Relaxed crystal structures

NdFe4B (P6/mmm), relaxed in r2SCAN:
{"group": "P6/mmm", "cell": {"a": 5.164, "c": 7.102}, "sites": [["Nd", "1a", 0, 0, 0], ["Nd", "1b", 0, 0, 0.5], ["Fe", "2c", "1/3", "2/3", 0], ["Fe", "6i", 0.5, 0, 0.2861], ["B", "2d", "1/3", "2/3", 0.5]]}

NdCo4B (P6/mmm), relaxed in r2SCAN:
{"group": "P6/mmm", "cell": {"a": 5.109, "c": 6.777}, "sites": [["Nd", "1a", 0, 0, 0], ["Nd", "1b", 0, 0, 0.5], ["Co", "2c", "1/3", "2/3", 0], ["Co", "6i", 0.5, 0, 0.2872], ["B", "2d", "1/3", "2/3", 0.5]]}

CaCo4B (P6/mmm), relaxed in r2SCAN:
{"group": "P6/mmm", "cell": {"a": 5.096, "c": 6.713}, "sites": [["Ca", "1a", 0, 0, 0], ["Ca", "1b", 0, 0, 0.5], ["Co", "2c", "1/3", "2/3", 0], ["Co", "6i", 0.5, 0, 0.2866], ["B", "2d", "1/3", "2/3", 0.5]]}

ThCo4B (P6/mmm), relaxed in r2SCAN:
{"group": "P6/mmm", "cell": {"a": 5.082, "c": 6.791}, "sites": [["Th", "1a", 0, 0, 0], ["Th", "1b", 0, 0, 0.5], ["Co", "2c", "1/3", "2/3", 0], ["Co", "6i", 0.5, 0, 0.2898], ["B", "2d", "1/3", "2/3", 0.5]]}

PaFe4B (P6/mmm), relaxed in r2SCAN:
{"group": "P6/mmm", "cell": {"a": 4.999, "c": 7.223}, "sites": [["Pa", "1a", 0, 0, 0], ["Pa", "1b", 0, 0, 0.5], ["Fe", "2c", "1/3", "2/3", 0], ["Fe", "6i", 0.5, 0, 0.2819], ["B", "2d", "1/3", "2/3", 0.5]]}

ScFe4B (P6/mmm), relaxed in r2SCAN:
{"group": "P6/mmm", "cell": {"a": 4.95, "c": 6.983}, "sites": [["Sc", "1a", 0, 0, 0], ["Sc", "1b", 0, 0, 0.5], ["Fe", "2c", "1/3", "2/3", 0], ["Fe", "6i", 0.5, 0, 0.2854], ["B", "2d", "1/3", "2/3", 0.5]]}

CoPd4B (I4/m), relaxed in r2SCAN:
{"group": "I4/m", "cell": {"a": 6.222, "c": 4.142}, "sites": [["Co", "2a", 0, 0, 0], ["B", "2b", 0, 0, 0.5], ["Pd", "8h", 0.192, 0.3937, 0]]}

PaCo4B (P6/mmm), relaxed in r2SCAN:
{"group": "P6/mmm", "cell": {"a": 4.928, "c": 6.83}, "sites": [["Pa", "1a", 0, 0, 0], ["Pa", "1b", 0, 0, 0.5], ["Co", "2c", "1/3", "2/3", 0], ["Co", "6i", 0.5, 0, 0.2901], ["B", "2d", "1/3", "2/3", 0.5]]}
